Relaxed structures: Fm-3m Cs2SnCl6(111) on P63mc InN(0001)A

1 cell of Cs2SnCl6(111) on 4 of InN(0001)A, with [01-1] along [11-20]; the film is strained by −2.7% and −2.7% in the plane and +1.5% along its normal. The learned potential PET-MAD placed the film on the substrate, for up to three pairs of terminations. DFT then relaxed up to 6 Å on each side of the interface, with the rest of the substrate held and the rest of the film rigid, and the same atoms of each slab alone.

The interface (24 Cl, 8 Cs, 32 In, 32 N and 4 Sn atoms), relaxed in r2SCAN+rVV10:
100
Lattice="7.0808 0 0 -3.5404 6.1322 0 0 0 60.48" pbc="T T F"
N 3.545 2.076 7.581
N -1.799 5.09 7.585
N 1.802 5.083 7.589
In 1.969 0.907 8.201
In 5.117 0.903 8.199
In 3.544 4.084 8.164
In -0.001 4.304 8.2
N 1.759 1.03 10.358
N 5.324 1.029 10.355
N 0 4.071 10.357
N 3.54 4.085 10.385
In 3.541 2.064 11.038
In -1.789 5.098 11.036
In 1.789 5.098 11.036
In 0 2.042 11.055
N 0 2.044 13.204
N 3.54 2.044 13.204
N -1.77 5.11 13.204
N 1.77 5.11 13.204
In 1.77 1.022 13.898
In 5.311 1.022 13.898
In 0 4.088 13.898
In 3.54 4.088 13.898
N 1.77 1.022 16.066
N 5.311 1.022 16.066
N 0 4.088 16.066
N 3.54 4.088 16.066
In 0 2.044 16.76
In 3.54 2.044 16.76
In -1.77 5.11 16.76
In 1.77 5.11 16.76
N 0 2.044 18.927
N 3.54 2.044 18.927
N -1.77 5.11 18.927
N 1.77 5.11 18.927
In 1.77 1.022 19.621
In 5.311 1.022 19.621
In 0 4.088 19.621
In 3.54 4.088 19.621
N 1.77 1.022 21.789
N 5.311 1.022 21.789
N 0 4.088 21.789
N 3.54 4.088 21.789
In 0 2.044 22.483
In 3.54 2.044 22.483
In -1.77 5.11 22.483
In 1.77 5.11 22.483
N 0.039 2.033 24.637
N 3.517 2.052 24.647
N 1.764 5.096 24.628
N -1.776 5.141 24.656
In 5.317 1.03 25.24
In -0.018 4.079 25.318
In 3.545 4.098 25.341
In 1.781 1.028 25.467
N 5.323 1.014 27.359
N -0.014 4.072 27.46
N 3.517 4.12 27.506
N 1.799 1.041 27.694
In 1.73 5.148 28.007
In 3.668 2.067 28.229
In -0.098 2.039 28.256
In -1.766 5.028 28.424
N 5.317 2.989 29.552
Cl 0.299 5.873 30.192
Cl 0.161 0.035 30.321
Cl 5.363 2.891 31.308
Cs 1.922 3.224 31.717
Sn -1.513 5.626 33.054
Cl 3.757 4.48 34.353
Cl 0.208 4.447 34.463
Cl 1.978 1.423 34.737
Cs 5.52 1.4 34.813
Cs -1.554 5.497 37.654
Cl 0.173 2.399 37.759
Cl 3.806 2.408 37.755
Cl 1.981 5.554 37.76
Sn 5.527 1.412 39.184
Cl 0.166 0.411 40.609
Cl 3.803 0.42 40.608
Cl -1.555 3.399 40.611
Cs 1.985 3.454 40.714
Cs 5.527 1.409 43.682
Cl 1.981 1.466 43.788
Cl 3.713 4.443 43.787
Cl 0.266 4.452 43.783
Sn 1.986 3.456 45.211
Cl 0.263 2.464 46.636
Cl 3.706 2.455 46.637
Cl 1.986 5.443 46.639
Cs -1.556 5.498 46.742
Cs 1.983 3.455 49.684
Cl 0.262 0.359 49.844
Cl 3.707 0.357 49.845
Cl -1.558 3.508 49.848
Sn -1.556 5.498 51.282
Cl 1.982 1.362 52.687
Cl 0.169 4.498 52.692
Cl 3.794 4.5 52.685
Cs 5.525 1.411 52.765

The strained slab of Fm-3m Cs2SnCl6(111) alone (24 Cl, 8 Cs and 4 Sn atoms), relaxed in r2SCAN+rVV10:
36
Lattice="7.0808 0 0 -3.5404 6.1322 0 0 0 34.56" pbc="T T F"
Cs 2.003 3.483 6.746
Cl 0.266 0.398 6.806
Cl 3.737 0.397 6.807
Cl -1.539 3.525 6.805
Sn -1.539 5.528 8.199
Cl 2.002 1.381 9.645
Cl 0.18 4.534 9.644
Cl 3.822 4.535 9.643
Cs 5.543 1.44 9.797
Cs -1.538 5.526 12.737
Cl 0.189 2.428 12.843
Cl 3.823 2.437 12.839
Cl 1.998 5.583 12.844
Sn 5.543 1.44 14.267
Cl 0.182 0.44 15.692
Cl 3.82 0.449 15.691
Cl -1.538 3.428 15.695
Cs 2.001 3.482 15.797
Cs 5.543 1.438 18.765
Cl 1.998 1.495 18.872
Cl 0.282 4.481 18.867
Cl 3.729 4.472 18.87
Sn 2.003 3.484 20.295
Cl 0.279 2.493 21.719
Cl 3.723 2.484 21.72
Cl 2.002 5.472 21.722
Cs -1.539 5.527 21.825
Cs 2 3.483 24.767
Cl 0.278 0.388 24.927
Cl 3.724 0.385 24.928
Cl -1.542 3.536 24.931
Sn -1.54 5.527 26.365
Cl 1.998 1.391 27.77
Cs 5.542 1.44 27.849
Cl 0.185 4.527 27.775
Cl 3.81 4.528 27.768

The interface (24 Cl, 8 Cs, 32 In, 32 N and 4 Sn atoms), relaxed in r2SCAN+rVV10:
100
Lattice="7.0808 0 0 -3.5404 6.1322 0 0 0 60.48" pbc="T T F"
In 5.3 1.017 7.04
N 5.31 1.019 9.231
N 1.77 1.018 9.445
N -0.001 4.084 9.44
N 3.542 4.084 9.445
In 0.01 2.048 9.908
In 3.529 2.047 9.911
In -1.77 5.106 9.853
In 1.77 5.094 9.909
N -0.009 2.038 12.108
N 3.55 2.038 12.111
N -1.771 5.11 12.095
N 1.77 5.12 12.11
In 1.77 1.017 12.728
In -0.004 4.089 12.728
In 3.545 4.089 12.728
In 5.311 1.021 12.759
N 1.77 1.022 14.917
N 5.311 1.022 14.917
N 0 4.088 14.917
N 3.54 4.088 14.917
In 0 2.044 15.611
In 3.54 2.044 15.611
In -1.77 5.11 15.611
In 1.77 5.11 15.611
N 0 2.044 17.778
N 3.54 2.044 17.778
N -1.77 5.11 17.778
N 1.77 5.11 17.778
In 1.77 1.022 18.472
In 5.311 1.022 18.472
In 0 4.088 18.472
In 3.54 4.088 18.472
N 1.77 1.022 20.64
N 5.311 1.022 20.64
N 0 4.088 20.64
N 3.54 4.088 20.64
In 0 2.044 21.334
In 3.54 2.044 21.334
In -1.77 5.11 21.334
In 1.77 5.11 21.334
N 0 2.044 23.501
N 3.54 2.044 23.501
N -1.77 5.11 23.501
N 1.77 5.11 23.501
In 1.77 1.022 24.196
In 5.311 1.022 24.196
In 0 4.088 24.196
In 3.54 4.088 24.196
N 5.31 1.025 26.332
N 1.769 1.038 26.371
N 0.01 4.085 26.371
N 3.528 4.085 26.371
In -1.772 5.114 26.964
In -0.034 2.029 27.081
In 3.572 2.028 27.082
In 1.769 5.151 27.08
N -0.032 2.034 29.239
N 3.571 2.031 29.24
N -1.773 5.116 29.197
N 1.768 5.152 29.239
In 1.769 1.065 29.623
In 0.028 4.077 29.626
In 3.506 4.075 29.624
Cs 5.306 1.034 31.585
Cl 1.765 1.036 32.392
Cl -0.019 4.114 32.4
Cl 3.543 4.111 32.397
Sn -1.781 5.139 33.867
Cl -0.001 0.028 35.202
Cl 3.514 0.028 35.21
Cl -1.784 3.117 35.222
Cs 1.757 3.101 35.405
Cs -1.783 5.154 38.296
Cl 0.034 2.121 38.403
Cl 3.478 2.11 38.402
Cl 1.762 5.099 38.398
Sn 1.76 3.112 39.826
Cl 1.753 1.122 41.251
Cl 0.039 4.108 41.251
Cl 3.48 4.106 41.254
Cs 5.298 1.068 41.356
Cs 1.758 3.11 44.324
Cl 3.575 0.077 44.431
Cl 7.019 0.066 44.43
Cl 5.303 3.055 44.426
Sn 5.3 1.067 45.854
Cl -0.06 2.062 47.282
Cl 3.58 2.064 47.278
Cl 1.753 5.21 47.279
Cs -1.783 5.156 47.384
Cs 5.298 1.07 50.326
Cl 1.756 1.013 50.487
Cl -0.064 4.16 50.487
Cl 3.573 4.163 50.49
Sn -1.783 5.157 51.925
Cl 0.027 0.024 53.327
Cl 3.485 0.025 53.329
Cl -1.787 3.163 53.334
Cs 1.759 3.113 53.408
